Relaxed surfaces of Fe2O3 (R-3c)

Miller indices refer to the conventional cell with roughly a = 5.0 Å, c = 13.8 Å. A slab's termination, or an adsorbate's site, needn't be the most stable one. Unless it was free, the lattice is the bulk crystal's, which may come from another functional.

A (0001) slab with H added as an adsorbate (8 Fe, 1 H and 12 O atoms, net moment 1 μB), relaxed in r2SCAN+U with the first 6 atoms held:
21
Lattice="5.0481 0 0 -2.5241 4.3718 0 0 0 22.7317" pbc="T T F"
Fe 2.524 4.369 6.401
O 1.777 0.063 6.657
O 4.105 1.505 6.666
O 1.688 2.8 6.662
Fe -0.001 2.915 7.558
Fe 2.523 1.456 7.958
O 0.777 1.522 8.937
O -1.592 2.935 8.94
O 0.81 4.285 8.95
Fe 0.006 0 9.955
Fe 0.002 2.922 10.268
O -0.725 1.443 11.337
O 1.651 2.96 11.303
O -0.927 4.292 11.346
Fe 2.566 1.479 12.268
Fe 2.457 4.318 12.819
Fe -0.062 2.953 13.094
O 3.238 0.13 13.579
O 3.285 2.74 13.616
O 0.976 1.461 13.708
H 1.5 1.438 14.515

A (0001) slab with H added as an adsorbate (8 Fe, 1 H and 12 O atoms, net moment 1 μB), relaxed in r2SCAN+U with the first 6 atoms held:
21
Lattice="5.0481 0 0 -2.5241 4.3718 0 0 0 22.7317" pbc="T T F"
Fe 2.524 4.369 6.401
O 1.777 0.063 6.657
O 4.105 1.505 6.666
O 1.688 2.8 6.662
Fe -0.001 2.915 7.558
Fe 2.523 1.456 7.958
O 0.779 1.553 8.934
O -1.572 2.918 8.938
O 0.783 4.273 8.946
Fe 0.006 0.005 9.827
Fe -0.011 2.922 10.388
O -0.761 1.347 11.272
O 1.723 2.991 11.254
O -0.986 4.366 11.272
Fe 2.562 1.436 12.178
Fe 2.441 4.282 12.656
O 3.296 0.148 13.538
O 3.139 2.802 13.569
O 0.922 1.318 13.712
Fe -0.107 2.94 13.917
H 1.583 1.085 14.378

A (0001) slab (8 Fe and 12 O atoms), relaxed in r2SCAN+U with the first 6 atoms held:
20
Lattice="5.0481 0 0 -2.5241 4.3718 0 0 0 22.7317" pbc="T T F"
Fe 2.524 4.369 6.401
O 1.777 0.063 6.657
O 4.105 1.505 6.666
O 1.688 2.8 6.662
Fe -0.001 2.915 7.558
Fe 2.523 1.456 7.958
O 0.781 1.551 8.941
O -1.573 2.923 8.934
O 0.789 4.271 8.938
Fe 5.047 0 9.839
Fe 0.002 2.916 10.372
O -0.78 1.364 11.271
O 1.736 3.017 11.273
O -0.95 4.364 11.277
Fe 2.526 1.459 12.253
Fe 0.003 0.001 12.653
O 3.361 0.114 13.549
O 0.944 1.41 13.546
O 3.273 2.853 13.555
Fe 0.001 2.918 13.815
